Relaxed structures: Fm-3m HfN(100) on Cmcm CaSO4(010)

5 cells of HfN(100) on 1 of CaSO4(010), with [031] along [100]; the film is strained by −2.3% and −2.7% in the plane and +1.0% along its normal. The learned potential PET-MAD placed the film on the substrate, for up to three pairs of terminations. DFT then relaxed up to 6 Å on each side of the interface, with the rest of the substrate held and the rest of the film rigid, and the same atoms of each slab alone.

The interface (12 Ca, 30 Hf, 30 N, 48 O and 12 S atoms), relaxed in r2SCAN+rVV10:
132
Lattice="6.9452 0 0 0 6.9712 0 0 0 46.08" pbc="T T F"
O 2.242 1.742 7.05
O 4.696 1.746 7.04
S 3.472 1.742 7.846
Ca 6.942 1.737 7.927
O 0.01 4.022 8.135
O 0 6.422 8.131
O 3.478 0.542 8.752
O 3.475 2.939 8.755
S 0.001 5.223 8.977
Ca 3.47 5.225 9.246
O 1.187 5.23 9.887
O 5.753 5.22 9.878
O 1.19 1.741 10.123
O 5.757 1.74 10.124
Ca 3.472 1.741 10.931
S 0.001 1.742 11
O 3.473 4.044 11.334
O 3.473 6.409 11.331
O 0.001 0.558 11.885
O 0.002 2.925 11.884
Ca 0 5.228 12.178
S 3.473 5.227 12.224
O 2.284 5.228 13.09
O 4.661 5.228 13.09
O 2.284 1.743 13.223
O 4.661 1.743 13.223
Ca 0 1.743 14.08
S 3.473 1.743 14.097
O 0 4.049 14.422
O 0 6.408 14.422
O 3.473 0.563 14.98
O 3.473 2.922 14.98
S 0 5.228 15.306
Ca 3.473 5.228 15.323
O 1.188 5.228 16.18
O 5.757 5.228 16.18
O 1.188 1.743 16.313
O 5.757 1.743 16.313
S 0 1.743 17.187
Ca 3.473 1.743 17.17
O 3.473 4.049 17.512
O 3.473 6.408 17.512
O 0 0.563 18.071
O 0 2.922 18.071
Ca 0 5.228 18.413
S 3.473 5.228 18.396
O 2.284 5.228 19.27
O 4.661 5.228 19.27
O 2.284 1.743 19.403
O 4.661 1.743 19.403
Ca 0 1.743 20.275
S 3.473 1.743 20.292
O 6.889 4.042 20.601
O 0.054 6.415 20.601
O 3.47 0.564 21.173
O 3.475 2.923 21.173
Ca 3.471 5.229 21.457
S 6.944 5.229 21.494
O 1.186 5.168 22.36
O 5.755 5.291 22.359
O 5.787 1.465 23.176
O 1.152 2.026 23.175
Ca 3.47 1.746 23.577
O 3.709 4.069 23.554
O 3.229 6.395 23.553
S 6.942 1.747 24.058
S 3.469 5.232 24.42
Ca 6.941 5.233 24.642
O 0.289 0.571 24.933
O 6.65 2.924 24.932
O 2.268 4.962 25.241
O 4.669 5.504 25.241
N 6.94 5.234 27.18
Hf 3.467 1.748 27.316
Hf 0.684 0.376 27.416
N 5.546 1.046 27.426
N 1.389 2.451 27.426
Hf 6.251 3.121 27.417
N 4.163 3.828 27.468
Hf 2.088 4.54 27.467
Hf 4.847 5.928 27.467
N 2.772 6.64 27.467
N 3.467 1.749 29.545
N 0.683 0.354 29.643
N 6.252 3.143 29.643
Hf 6.94 5.234 29.612
Hf 5.535 1.061 29.716
Hf 1.401 2.436 29.717
Hf 4.156 3.813 29.725
N 2.081 4.544 29.676
N 4.854 5.925 29.675
Hf 2.779 6.655 29.725
Hf 0.701 0.362 31.933
Hf 6.234 3.135 31.933
Hf 2.083 4.527 31.935
Hf 4.852 5.942 31.934
N 5.565 1.046 32.012
Hf 3.468 1.749 31.963
N 1.37 2.452 32.012
N 4.167 3.857 32.018
N 6.94 5.234 31.975
N 2.769 6.612 32.018
N 0.69 0.355 34.254
Hf 5.552 1.052 34.254
N 3.468 1.749 34.254
Hf 1.385 2.446 34.254
N 6.246 3.143 34.254
Hf 4.163 3.84 34.254
N 2.079 4.538 34.254
Hf 6.941 5.235 34.254
N 4.857 5.932 34.254
Hf 2.773 6.629 34.254
Hf 0.691 0.354 36.526
N 5.554 1.051 36.533
Hf 3.469 1.748 36.526
N 1.387 2.446 36.533
Hf 6.247 3.142 36.526
N 4.165 3.84 36.533
Hf 2.08 4.537 36.526
N 6.943 5.234 36.533
Hf 4.858 5.931 36.526
N 2.776 6.628 36.533
Hf 5.556 1.052 38.7
Hf 1.389 2.447 38.7
Hf 4.167 3.841 38.7
Hf 0 5.235 38.7
Hf 2.778 6.629 38.7
N 0.695 0.355 38.931
N 3.473 1.75 38.931
N 6.251 3.144 38.931
N 2.084 4.538 38.931
N 4.862 5.933 38.931

The strained slab of Fm-3m HfN(100) alone (30 Hf and 30 N atoms), relaxed in r2SCAN+rVV10:
60
Lattice="6.9452 0 0 0 6.9712 0 0 0 25.6" pbc="T T F"
N 5.547 1.059 7.055
N 1.38 2.453 7.055
N 4.158 3.848 7.055
N 6.936 5.242 7.055
N 2.769 6.636 7.055
Hf 0.685 0.362 7.19
Hf 3.463 1.756 7.19
Hf 6.241 3.15 7.19
Hf 2.074 4.545 7.19
Hf 4.852 5.939 7.19
N 0.685 0.362 9.298
N 3.463 1.756 9.298
N 6.242 3.151 9.298
N 2.074 4.545 9.298
N 4.852 5.939 9.298
Hf 5.547 1.059 9.447
Hf 1.38 2.454 9.447
Hf 4.158 3.848 9.447
Hf 6.936 5.242 9.447
Hf 2.769 6.636 9.447
Hf 0.686 0.362 11.601
Hf 3.464 1.757 11.601
Hf 6.242 3.151 11.601
Hf 2.075 4.545 11.601
Hf 4.853 5.939 11.601
N 5.547 1.06 11.726
N 1.38 2.454 11.726
N 4.158 3.848 11.726
N 6.936 5.242 11.726
N 2.769 6.636 11.726
N 0.686 0.362 13.933
Hf 5.548 1.06 13.933
N 3.464 1.757 13.933
Hf 1.381 2.454 13.933
N 6.242 3.151 13.933
Hf 4.159 3.848 13.933
N 2.075 4.545 13.933
Hf 6.937 5.242 13.933
N 4.853 5.939 13.933
Hf 2.77 6.637 13.933
Hf 0.687 0.362 16.205
N 5.55 1.059 16.213
Hf 3.465 1.756 16.205
N 1.383 2.453 16.213
Hf 6.243 3.15 16.205
N 4.161 3.848 16.213
Hf 2.076 4.544 16.205
N 6.939 5.242 16.213
Hf 4.854 5.939 16.205
N 2.772 6.636 16.213
Hf 5.552 1.06 18.38
Hf 1.385 2.454 18.38
Hf 4.163 3.849 18.38
Hf 6.941 5.243 18.38
Hf 2.774 6.637 18.38
N 0.691 0.363 18.61
N 3.469 1.757 18.61
N 6.247 3.152 18.61
N 2.08 4.546 18.61
N 4.858 5.94 18.61
